Relaxed structures from a DFT study of interstitial H near the interface of SiO2 on the polar faces of GaN

They can include metastable forms and reference structures, such as a clean host or a free molecule. Learned potentials proposed many of the starting structures, and made any amorphous part.

A periodic cell (Ga79H7N75O73Si33, charge +1), relaxed in r2SCAN:
267
Lattice="11.4786 0 0 -0.4415 11.4701 0 0.483 -0.349 25.1699" pbc="T T T"
N 2.289 8.858 0.408
N 8.456 7.238 0.494
N 9.35 4.201 0.635
N 4.584 11.119 0.589
N 6.261 4.878 0.678
N 3.21 5.739 0.689
N 0.096 6.495 0.69
N 5.408 8.016 0.665
N 1.887 0.481 0.831
N 0.993 3.483 0.828
N 10.703 9.586 0.81
N 7.714 10.378 0.828
N 10.309 1.204 0.884
N 7.186 1.934 0.873
N 4.101 2.733 0.949
Ga 4.059 9.353 1.204
Ga 8.008 5.47 1.266
Ga 4.985 6.213 1.347
Ga 1.867 7.076 1.251
Ga 10.253 7.764 1.258
Ga 7.181 8.578 1.33
Ga 1.024 10.107 1.308
Ga 6.742 0.122 1.385
Ga 3.713 0.888 1.356
Ga 8.962 2.431 1.424
Ga 2.749 4.005 1.429
Ga 11.119 4.759 1.353
Ga 0.559 1.715 1.496
Ga 5.871 3.185 1.516
Ga 9.447 10.904 1.492
N 8.047 5.504 3.226
N 1.885 7.052 3.225
N 10.241 7.786 3.231
N 4.08 9.32 3.199
N 6.74 0.128 3.333
N 3.67 0.896 3.322
N 11.128 4.731 3.294
N 4.98 6.255 3.279
N 7.178 8.547 3.267
N 1.012 10.079 3.263
N 0.572 1.685 3.406
N 8.94 2.449 3.363
N 5.857 3.202 3.416
N 2.753 3.984 3.353
N 9.406 10.856 3.405
Ga 3.205 5.777 3.936
Ga 0.109 6.531 3.899
Ga 8.497 7.273 3.931
Ga 5.4 8.053 3.913
Ga 2.336 8.822 3.921
Ga 10.734 9.552 3.944
Ga 1.901 0.383 3.963
Ga 10.278 1.179 4.021
Ga 7.179 1.907 4.003
Ga 4.071 2.686 3.998
Ga 0.986 3.481 3.99
Ga 9.362 4.246 3.958
Ga 6.303 5.004 3.976
Ga 7.625 10.326 3.972
Ga 4.532 11.081 3.957
N 1.883 0.382 5.909
N 7.163 1.917 5.931
N 4.067 2.695 5.939
N 0.985 3.465 5.914
N 9.359 4.246 5.897
N 6.295 5.003 5.911
N 3.22 5.764 5.875
N 0.116 6.522 5.861
N 8.494 7.276 5.884
N 5.414 8.048 5.877
N 2.339 8.828 5.876
N 10.738 9.559 5.889
N 7.625 10.324 5.917
N 4.535 11.089 5.912
N 10.274 1.166 5.958
Ga 8.927 2.453 6.536
Ga 2.739 3.996 6.55
Ga 11.136 4.732 6.527
Ga 1.897 7.038 6.497
Ga 10.26 7.791 6.531
Ga 9.405 10.82 6.544
Ga 6.744 0.128 6.566
Ga 3.641 0.892 6.553
Ga 0.584 1.673 6.564
Ga 5.847 3.217 6.553
Ga 8.043 5.51 6.589
Ga 4.973 6.272 6.567
Ga 7.176 8.546 6.564
Ga 4.101 9.309 6.567
Ga 1.006 10.08 6.572
N 1.919 7.039 8.421
N 6.754 0.132 8.516
N 3.633 0.895 8.498
N 0.597 1.663 8.514
N 8.911 2.448 8.457
N 5.835 3.222 8.493
N 2.708 4.005 8.486
N 11.13 4.709 8.465
N 8.023 5.502 8.545
N 4.979 6.266 8.524
N 10.253 7.792 8.479
N 7.187 8.55 8.524
N 4.117 9.308 8.534
N 1.007 10.085 8.544
N 9.425 10.805 8.487
Ga 10.259 1.167 9.014
Ga 0.15 6.515 8.996
Ga 7.154 1.941 9.13
Ga 4.039 2.722 9.06
Ga 9.363 4.214 9.129
Ga 2.326 8.788 9.14
Ga 4.535 11.124 9.123
Ga 1.898 0.39 9.227
Ga 0.966 3.454 9.184
Ga 6.254 4.978 9.236
Ga 3.204 5.766 9.173
Ga 8.502 7.277 9.194
Ga 5.45 8.021 9.203
Ga 10.738 9.536 9.204
Ga 7.664 10.334 9.164
N 10.223 1.177 10.889
N 3.976 2.752 10.941
N 0.215 6.514 10.859
N 7.115 1.948 11.075
N 9.346 4.197 11.064
N 3.217 5.758 11.093
N 2.365 8.791 11.086
N 7.73 10.358 11.108
N 4.525 11.143 11.102
N 0.891 3.422 11.203
N 6.206 4.947 11.243
N 8.501 7.26 11.167
N 5.475 8.043 11.22
N 10.781 9.478 11.239
N 1.919 0.398 11.28
Ga 4.119 9.333 11.483
Ga 11.096 4.835 11.601
Ga 6.79 0.151 11.697
Ga 3.739 1.04 11.739
Ga 0.423 1.564 11.704
Ga 8.911 2.407 11.665
Ga 5.709 3.111 11.721
Ga 10.34 7.586 11.667
Ga 9.528 10.899 11.676
Ga 2.709 3.992 11.789
Ga 8.006 5.441 11.764
Ga 1.885 6.99 11.783
Ga 7.262 8.608 11.881
Ga 1.084 10.025 11.914
Ga 4.904 6.258 11.953
O 10.62 6.033 13.05
O 10.951 0.317 13.18
O 4.871 2.025 13.196
H 2.725 3.932 13.312
H 1.67 6.918 13.29
O 6.635 -0.182 13.436
O 8.922 1.973 13.426
O 8.167 5.302 13.555
O 7.404 8.921 13.674
O 1.449 9.749 13.659
O 4.797 6.356 13.778
Si 9.812 0.913 14.249
Si 9.593 5.566 14.236
Si 7.067 10.339 14.395
O 8.491 11.103 14.744
Si 4.948 2.404 14.802
O 6.047 3.618 14.86
O 3.161 8.063 14.894
Si 2.376 9.477 14.934
O 3.534 10.629 14.943
O 10.119 4.229 14.951
Si 3.927 6.656 15.108
O 3.497 2.892 15.321
O 2.812 5.47 15.312
O 9.621 6.809 15.276
O 10.569 1.663 15.464
O 5.424 1.18 15.733
O 0.967 3.492 15.663
O 6.094 10.217 15.7
Si 10.881 3.19 15.922
Si 2.48 4.005 15.914
O 7.365 5.817 16.032
Si 4.729 11.059 15.959
Si 6.764 4.291 16.152
O 1.528 9.541 16.299
Si 8.511 6.925 16.43
O 4.782 6.768 16.525
O 8.171 8.501 16.646
O 7.888 3.268 16.696
O 10.486 9.853 16.849
O 5.61 4.42 17.291
O 10.338 3.337 17.463
O 2.607 4.087 17.502
Si 0.481 9.572 17.498
Si 9.004 9.63 17.474
O 4.223 10.772 17.47
O 8.092 10.954 17.671
Si 5.255 5.913 17.84
O 9.105 6.458 17.867
Si 8.809 3.176 18.032
O 0.502 8.15 18.302
O 0.898 10.773 18.524
O 6.586 6.404 18.686
O 8.562 1.798 18.823
Si 2.73 4.845 18.901
O 4.045 5.801 18.903
Si 4.859 -0.202 18.995
Si 7.989 0.297 18.978
Si 8.118 5.943 19.043
O 9.35 9.169 19
O 6.399 0.26 19.137
O 8.345 4.334 19.088
O 3.962 1.131 19.244
O 1.439 5.778 19.194
Si 0.978 7.277 19.582
O 2.886 3.637 19.947
O 4.01 10.027 19.99
Si 1.179 -0.162 20.05
O 2.251 8.019 20.246
O 1.624 1.38 20.277
Si 3.105 2.075 20.253
Si 9.411 10.086 20.341
O 8.128 11.06 20.329
O 8.584 6.553 20.471
O 10.679 11.074 20.479
O 11.215 7.106 20.647
Si 2.857 9.357 20.924
O 1.667 10.445 21.05
Si 9.752 7.35 21.27
O 9.453 8.927 21.461
O 3.958 2.162 21.627
O 5.341 0.003 22.314
H 8.451 4.662 22.538
O 3.238 8.92 22.458
Si 4.828 1.449 22.757
O 9.613 6.733 22.811
O 8.357 4.285 23.429
O 5.745 8.945 23.383
O 6.071 2.213 23.501
O 4.836 4.418 23.459
O 11.035 4.635 23.46
O 2.289 5.075 23.534
O 1.075 7.691 23.491
O 9.83 2.212 23.57
O 1.143 1.22 23.714
O 7.011 6.548 23.653
O 7.771 -0.213 23.795
O 4.306 6.88 23.764
Si 2.267 8.724 23.757
O 8.303 8.69 23.791
Ga 5.593 10.683 23.768
O 9.908 10.655 23.794
O 3.716 1.047 23.933
Ga 0.742 5.944 23.905
Si 8.534 7.136 23.947
O 1.637 10.226 23.851
Si 9.888 3.72 24.037
Ga 6.473 3.947 23.993
Ga 10.896 0.867 24.09
Si 3.742 5.384 24.066
Si 5.746 7.547 24.067
Si 2.326 0.298 24.244
Si 8.436 10.215 24.234
H 7.634 1.526 25.018
H 1.499 3.07 24.976
H 11.13 9.35 24.962
H 4.617 2.376 25.103

A periodic cell (Ga79H7N75O73Si33, charge -1), relaxed in r2SCAN:
267
Lattice="11.4786 0 0 -0.4415 11.4701 0 0.483 -0.349 25.1699" pbc="T T T"
N 2.308 8.858 0.43
N 8.483 7.243 0.523
N 4.596 11.136 0.59
N 9.399 4.209 0.727
N 0.126 6.495 0.74
N 5.409 8.044 0.696
N 1.893 0.476 0.838
N 3.22 5.773 0.786
N 10.718 9.589 0.828
N 7.718 10.388 0.836
N 10.318 1.214 0.913
N 7.199 1.965 0.867
N 4.129 2.76 0.927
N 1.03 3.488 0.867
N 6.287 5.016 1.025
Ga 4.08 9.374 1.209
Ga 3.734 0.93 1.311
Ga 8.032 5.472 1.295
Ga 1.883 7.08 1.287
Ga 10.262 7.757 1.255
Ga 7.199 8.571 1.325
Ga 1.04 10.107 1.315
Ga 6.757 0.16 1.362
Ga 8.972 2.464 1.437
Ga 5.9 3.282 1.447
Ga 11.132 4.752 1.381
Ga 5.004 6.252 1.431
Ga 0.573 1.724 1.498
Ga 2.79 4.019 1.458
Ga 9.454 10.913 1.488
N 4.092 9.352 3.22
N 6.758 0.146 3.332
N 3.681 0.921 3.311
N 11.165 4.741 3.341
N 8.116 5.535 3.318
N 1.892 7.076 3.274
N 10.262 7.807 3.252
N 7.195 8.563 3.285
N 1.03 10.095 3.28
N 0.59 1.698 3.422
N 8.959 2.46 3.395
N 5.871 3.197 3.422
N 2.778 3.999 3.39
N 4.962 6.318 3.388
N 9.423 10.868 3.416
Ga 6.326 5.022 3.905
Ga 0.12 6.546 3.91
Ga 5.416 8.09 3.94
Ga 2.356 8.841 3.931
Ga 10.751 9.565 3.942
Ga 4.547 11.113 3.939
Ga 1.925 0.402 3.952
Ga 10.292 1.192 4.017
Ga 7.187 1.931 3.994
Ga 4.107 2.702 3.989
Ga 1.014 3.492 4.001
Ga 9.391 4.262 3.98
Ga 3.212 5.799 3.967
Ga 8.519 7.293 3.952
Ga 7.637 10.342 3.96
N 1.903 0.397 5.916
N 7.183 1.93 5.944
N 1.004 3.475 5.938
N 9.384 4.254 5.936
N 6.312 5.019 5.906
N 3.225 5.778 5.918
N 0.129 6.538 5.891
N 8.512 7.304 5.921
N 5.433 8.08 5.917
N 2.356 8.846 5.901
N 10.755 9.574 5.903
N 7.641 10.343 5.925
N 4.55 11.109 5.917
N 10.294 1.177 5.972
N 4.083 2.708 5.954
Ga 3.66 0.911 6.546
Ga 8.945 2.463 6.535
Ga 5.868 3.24 6.533
Ga 11.156 4.745 6.535
Ga 4.996 6.284 6.549
Ga 1.909 7.055 6.508
Ga 10.277 7.808 6.539
Ga 9.419 10.835 6.538
Ga 6.76 0.148 6.557
Ga 0.602 1.685 6.56
Ga 2.759 4.006 6.553
Ga 8.053 5.523 6.572
Ga 7.194 8.569 6.573
Ga 4.117 9.333 6.571
Ga 1.022 10.098 6.568
N 1.932 7.056 8.441
N 6.769 0.145 8.523
N 3.648 0.909 8.505
N 0.613 1.675 8.526
N 8.927 2.457 8.469
N 5.851 3.236 8.495
N 2.724 4.017 8.5
N 11.149 4.723 8.484
N 4.995 6.28 8.529
N 10.27 7.806 8.498
N 7.203 8.567 8.544
N 9.439 10.819 8.495
N 8.039 5.516 8.553
N 4.13 9.325 8.552
N 1.021 10.101 8.554
Ga 10.274 1.18 9.013
Ga 0.165 6.529 9.003
Ga 7.168 1.956 9.121
Ga 4.059 2.736 9.052
Ga 9.376 4.226 9.122
Ga 2.339 8.804 9.141
Ga 4.551 11.14 9.119
Ga 1.915 0.403 9.22
Ga 0.984 3.467 9.18
Ga 6.27 4.992 9.223
Ga 3.223 5.781 9.168
Ga 8.517 7.288 9.19
Ga 5.464 8.032 9.196
Ga 10.751 9.552 9.2
Ga 7.678 10.35 9.163
N 10.239 1.187 10.895
N 3.991 2.762 10.94
N 0.228 6.525 10.872
N 7.128 1.958 11.078
N 9.36 4.205 11.068
N 3.231 5.77 11.096
N 2.377 8.802 11.095
N 7.744 10.371 11.115
N 4.538 11.155 11.104
N 0.907 3.436 11.21
N 6.218 4.958 11.245
N 8.514 7.27 11.174
N 5.488 8.052 11.226
N 10.792 9.49 11.241
N 1.933 0.408 11.291
Ga 4.134 9.345 11.472
Ga 11.108 4.845 11.602
Ga 6.801 0.162 11.694
Ga 3.752 1.05 11.735
Ga 0.443 1.581 11.687
Ga 8.924 2.416 11.663
Ga 5.722 3.122 11.71
Ga 10.351 7.601 11.662
Ga 9.54 10.908 11.675
Ga 2.727 4.004 11.784
Ga 8.019 5.449 11.757
Ga 1.899 7.001 11.784
Ga 7.274 8.618 11.874
Ga 1.093 10.033 11.912
Ga 4.918 6.268 11.95
O 10.632 6.03 13.063
O 10.943 0.298 13.191
O 4.87 2.022 13.196
H 2.749 3.939 13.309
H 1.688 6.919 13.292
O 6.637 -0.174 13.433
O 8.925 1.972 13.426
O 8.172 5.299 13.55
O 7.408 8.927 13.671
O 1.431 9.73 13.66
O 4.803 6.357 13.781
Si 9.809 0.907 14.249
Si 9.594 5.564 14.236
Si 7.063 10.341 14.391
Si 4.942 2.397 14.798
O 8.477 11.11 14.759
O 6.043 3.608 14.861
O 3.166 8.06 14.902
Si 2.364 9.465 14.931
O 3.516 10.625 14.932
O 10.113 4.225 14.957
Si 3.93 6.65 15.108
O 3.493 2.887 15.324
O 2.81 5.466 15.3
O 9.611 6.803 15.28
O 10.572 1.657 15.462
O 5.41 1.169 15.73
O 0.962 3.488 15.653
O 6.077 10.205 15.685
Si 10.876 3.184 15.922
Si 2.475 4.004 15.908
Si 4.715 11.046 15.949
O 7.355 5.802 16.022
Si 6.761 4.278 16.155
O 1.509 9.52 16.289
Si 8.498 6.908 16.436
O 4.776 6.751 16.529
O 8.145 8.483 16.646
O 7.887 3.254 16.688
O 10.462 9.82 16.827
O 5.603 4.403 17.289
O 10.337 3.323 17.461
O 2.592 4.096 17.493
Si 0.453 9.525 17.485
Si 8.984 9.612 17.47
O 4.211 10.745 17.452
O 8.071 10.936 17.658
Si 5.252 5.896 17.848
O 9.093 6.438 17.864
Si 8.804 3.166 18.033
O 0.474 8.092 18.259
O 0.868 10.714 18.517
O 6.582 6.391 18.676
O 8.553 1.778 18.804
Si 2.72 4.833 18.907
O 4.037 5.785 18.903
Si 4.837 -0.224 18.981
Si 7.971 0.281 18.97
O 9.339 9.16 18.991
O 6.377 0.25 19.113
O 8.343 4.324 19.072
Si 8.114 5.932 19.062
O 3.928 1.106 19.195
O 1.433 5.764 19.206
Si 0.952 7.265 19.577
O 2.879 3.608 19.925
Si 1.152 -0.189 20.035
O 3.99 10.002 19.96
O 1.567 1.367 20.181
Si 3.058 2.035 20.214
O 2.219 8.043 20.2
Si 9.388 10.063 20.346
O 8.104 11.039 20.314
O 8.58 6.585 20.45
O 10.656 11.052 20.466
O 11.199 7.111 20.635
Si 2.845 9.351 20.928
O 1.67 10.463 21.041
Si 9.742 7.328 21.303
H 6.638 4.328 21.489
O 9.438 8.915 21.462
O 3.853 2.053 21.605
O 5.204 -0.151 22.297
O 3.215 8.861 22.436
Si 4.779 1.341 22.704
O 9.645 6.728 22.82
Ga 6.599 3.9 22.966
O 6.073 2.104 23.256
O 5.704 8.917 23.412
O 1.124 7.612 23.518
O 9.793 2.24 23.618
O 11.042 4.602 23.561
O 2.369 4.985 23.626
O 1.127 1.173 23.711
O 8.295 4.351 23.743
O 7 6.572 23.651
O 7.767 -0.275 23.753
O 4.98 4.296 23.822
O 4.324 6.811 23.777
O 8.348 8.641 23.831
Si 2.286 8.676 23.775
Ga 5.586 10.66 23.76
O 9.906 10.675 23.816
O 3.706 1.015 23.939
O 1.655 10.184 23.857
Ga 0.798 5.855 23.957
Si 8.535 7.05 23.958
Ga 10.862 0.911 24.111
Si 9.757 3.779 24.072
Si 5.747 7.518 24.098
Si 2.316 0.267 24.248
Si 3.832 5.303 24.171
Si 8.443 10.177 24.233
H 7.672 1.615 25.01
H 1.534 3.1 25.013
H 11.142 9.356 24.981
H 4.672 2.517 25.083

A periodic cell (Ga79H7N75O73Si33, net moment 1 μB), relaxed in r2SCAN:
267
Lattice="11.4786 0 0 -0.4415 11.4701 0 0.483 -0.349 25.1699" pbc="T T T"
N 2.308 8.86 0.431
N 8.485 7.252 0.519
N 4.596 11.14 0.583
N 9.417 4.204 0.744
N 0.133 6.489 0.731
N 5.409 8.05 0.691
N 1.888 0.473 0.834
N 3.216 5.786 0.806
N 10.717 9.591 0.822
N 7.719 10.397 0.833
N 10.319 1.216 0.904
N 7.205 1.969 0.857
N 4.124 2.758 0.913
N 1.037 3.484 0.864
N 6.296 5.026 1.082
Ga 4.073 9.386 1.21
Ga 3.723 0.92 1.308
Ga 8.11 5.499 1.3
Ga 1.872 7.097 1.297
Ga 10.277 7.763 1.252
Ga 7.203 8.588 1.327
Ga 1.038 10.108 1.317
Ga 6.755 0.157 1.361
Ga 8.981 2.455 1.447
Ga 11.155 4.751 1.392
Ga 4.954 6.315 1.449
Ga 0.573 1.72 1.498
Ga 5.885 3.217 1.457
Ga 2.786 4.018 1.462
Ga 9.457 10.916 1.487
N 10.261 7.802 3.246
N 4.094 9.348 3.217
N 6.755 0.154 3.326
N 3.683 0.924 3.304
N 11.164 4.744 3.343
N 8.09 5.531 3.293
N 1.896 7.078 3.276
N 7.194 8.568 3.28
N 1.029 10.095 3.278
N 0.589 1.699 3.419
N 8.958 2.46 3.394
N 5.875 3.22 3.401
N 2.778 3.999 3.387
N 4.981 6.305 3.376
N 9.423 10.869 3.412
Ga 0.122 6.549 3.922
Ga 5.42 8.098 3.948
Ga 2.354 8.845 3.941
Ga 10.75 9.567 3.947
Ga 4.545 11.114 3.944
Ga 1.923 0.402 3.958
Ga 10.295 1.19 4.026
Ga 7.19 1.931 3.999
Ga 4.1 2.702 3.995
Ga 1.012 3.489 4.01
Ga 9.391 4.259 3.981
Ga 6.326 5.023 3.975
Ga 3.209 5.797 3.973
Ga 8.517 7.301 3.951
Ga 7.638 10.35 3.965
N 1.902 0.399 5.914
N 7.177 1.935 5.937
N 4.087 2.71 5.947
N 1.004 3.476 5.938
N 9.379 4.26 5.927
N 6.311 5.019 5.927
N 3.229 5.78 5.913
N 0.129 6.54 5.891
N 8.51 7.301 5.911
N 5.431 8.077 5.912
N 2.355 8.848 5.901
N 10.753 9.576 5.901
N 7.638 10.345 5.922
N 4.549 11.111 5.913
N 10.292 1.18 5.971
Ga 8.942 2.466 6.54
Ga 11.155 4.746 6.541
Ga 1.909 7.058 6.516
Ga 10.276 7.81 6.545
Ga 9.418 10.836 6.546
Ga 6.757 0.149 6.564
Ga 3.657 0.911 6.553
Ga 0.601 1.685 6.57
Ga 5.864 3.235 6.556
Ga 2.758 4.007 6.562
Ga 8.059 5.527 6.593
Ga 4.99 6.29 6.572
Ga 7.194 8.571 6.578
Ga 4.115 9.335 6.578
Ga 1.02 10.1 6.577
N 1.931 7.056 8.442
N 6.767 0.147 8.522
N 3.646 0.91 8.505
N 0.611 1.676 8.527
N 8.924 2.46 8.467
N 5.848 3.237 8.503
N 2.723 4.018 8.501
N 11.146 4.723 8.483
N 4.993 6.282 8.537
N 10.267 7.807 8.496
N 7.201 8.567 8.541
N 9.437 10.82 8.495
N 8.037 5.517 8.558
N 4.129 9.326 8.55
N 1.019 10.102 8.556
Ga 10.272 1.181 9.019
Ga 0.163 6.53 9.008
Ga 7.167 1.955 9.133
Ga 4.054 2.736 9.065
Ga 9.376 4.226 9.132
Ga 2.338 8.805 9.149
Ga 4.548 11.141 9.128
Ga 1.912 0.405 9.232
Ga 0.981 3.467 9.19
Ga 6.267 4.993 9.238
Ga 3.219 5.781 9.179
Ga 8.516 7.292 9.2
Ga 5.462 8.036 9.208
Ga 10.749 9.552 9.21
Ga 7.677 10.352 9.169
N 10.235 1.189 10.897
N 3.988 2.763 10.947
N 0.225 6.526 10.873
N 7.125 1.959 11.082
N 9.358 4.207 11.071
N 3.228 5.77 11.102
N 2.376 8.803 11.098
N 7.741 10.371 11.116
N 4.535 11.156 11.107
N 0.903 3.435 11.214
N 6.216 4.958 11.249
N 8.512 7.271 11.177
N 5.485 8.054 11.229
N 10.79 9.49 11.245
N 1.93 0.409 11.292
Ga 4.131 9.347 11.486
Ga 11.106 4.846 11.609
Ga 6.799 0.163 11.701
Ga 3.75 1.052 11.747
Ga 0.436 1.579 11.704
Ga 8.921 2.418 11.671
Ga 5.719 3.122 11.723
Ga 10.35 7.599 11.674
Ga 9.538 10.91 11.681
Ga 2.722 4.004 11.793
Ga 8.016 5.451 11.765
Ga 1.896 7.002 11.791
Ga 7.272 8.619 11.881
Ga 1.091 10.035 11.918
Ga 4.915 6.269 11.957
O 10.626 6.037 13.062
O 10.949 0.313 13.189
O 4.868 2.022 13.199
H 2.743 3.939 13.317
H 1.68 6.92 13.297
O 6.635 -0.179 13.437
O 8.922 1.972 13.43
O 8.17 5.3 13.554
O 7.409 8.924 13.675
O 1.43 9.736 13.664
O 4.805 6.356 13.784
Si 9.592 5.567 14.241
Si 9.81 0.911 14.253
Si 7.065 10.339 14.396
Si 4.941 2.399 14.803
O 8.484 11.106 14.752
O 6.042 3.611 14.859
O 3.165 8.062 14.893
Si 2.366 9.467 14.932
O 3.52 10.625 14.931
O 10.115 4.227 14.954
Si 3.928 6.652 15.109
O 3.492 2.888 15.326
O 2.81 5.467 15.3
O 9.61 6.807 15.281
O 10.569 1.66 15.467
O 5.413 1.171 15.731
O 0.961 3.49 15.654
O 6.082 10.208 15.691
Si 10.876 3.188 15.925
Si 2.474 4.006 15.909
Si 4.717 11.049 15.949
O 7.354 5.806 16.023
Si 6.759 4.281 16.154
O 1.514 9.519 16.293
Si 8.497 6.913 16.436
O 4.773 6.759 16.529
O 8.145 8.487 16.646
O 7.884 3.257 16.688
O 10.465 9.82 16.831
O 5.6 4.409 17.287
O 10.334 3.33 17.463
O 2.589 4.1 17.495
Si 0.456 9.526 17.485
Si 8.986 9.614 17.471
O 4.209 10.751 17.452
O 8.076 10.94 17.661
Si 5.249 5.901 17.845
O 9.092 6.442 17.864
Si 8.802 3.169 18.032
O 0.477 8.094 18.265
O 0.872 10.713 18.522
O 6.579 6.395 18.677
O 8.552 1.783 18.808
Si 2.721 4.839 18.905
O 4.038 5.79 18.905
Si 4.84 -0.221 18.979
Si 7.973 0.284 18.97
O 9.339 9.159 18.993
O 6.379 0.252 19.116
O 8.337 4.327 19.074
Si 8.11 5.934 19.055
O 3.932 1.109 19.208
O 1.434 5.768 19.217
Si 0.951 7.268 19.582
O 2.881 3.615 19.929
Si 1.15 -0.186 20.034
O 3.992 10.003 19.959
O 1.556 1.375 20.173
Si 3.047 2.04 20.207
O 2.209 8.048 20.223
Si 9.386 10.063 20.345
O 8.107 11.044 20.317
O 8.571 6.581 20.451
O 10.66 11.046 20.478
O 11.196 7.11 20.641
Si 2.844 9.363 20.926
O 1.678 10.484 21.049
Si 9.735 7.329 21.291
H 6.666 4.337 21.496
O 9.429 8.914 21.465
O 3.822 2.059 21.616
O 5.225 -0.144 22.272
O 3.221 8.888 22.445
Si 4.756 1.328 22.688
O 9.63 6.723 22.815
Ga 6.604 3.882 22.955
O 6.019 2.124 23.27
O 5.716 8.924 23.405
O 1.155 7.575 23.51
O 9.784 2.248 23.619
O 11.02 4.612 23.569
O 2.415 4.937 23.644
O 1.128 1.179 23.71
O 7.007 6.573 23.671
Ga 5.584 10.667 23.746
O 7.761 -0.253 23.764
O 4.32 6.82 23.771
Si 2.284 8.674 23.768
O 8.343 8.658 23.833
O 9.903 10.685 23.809
O 3.705 0.973 23.933
O 8.239 4.311 23.875
Ga 0.828 5.824 23.949
O 1.615 10.166 23.865
O 5.114 4.377 23.983
Si 8.539 7.076 23.951
Ga 10.863 0.917 24.098
Si 9.752 3.776 24.097
Si 5.748 7.526 24.087
Si 2.301 0.249 24.242
Si 3.861 5.313 24.199
Si 8.441 10.196 24.229
H 7.684 1.609 24.999
H 1.54 3.092 25.01
H 11.145 9.361 24.975
H 4.672 2.498 25.067
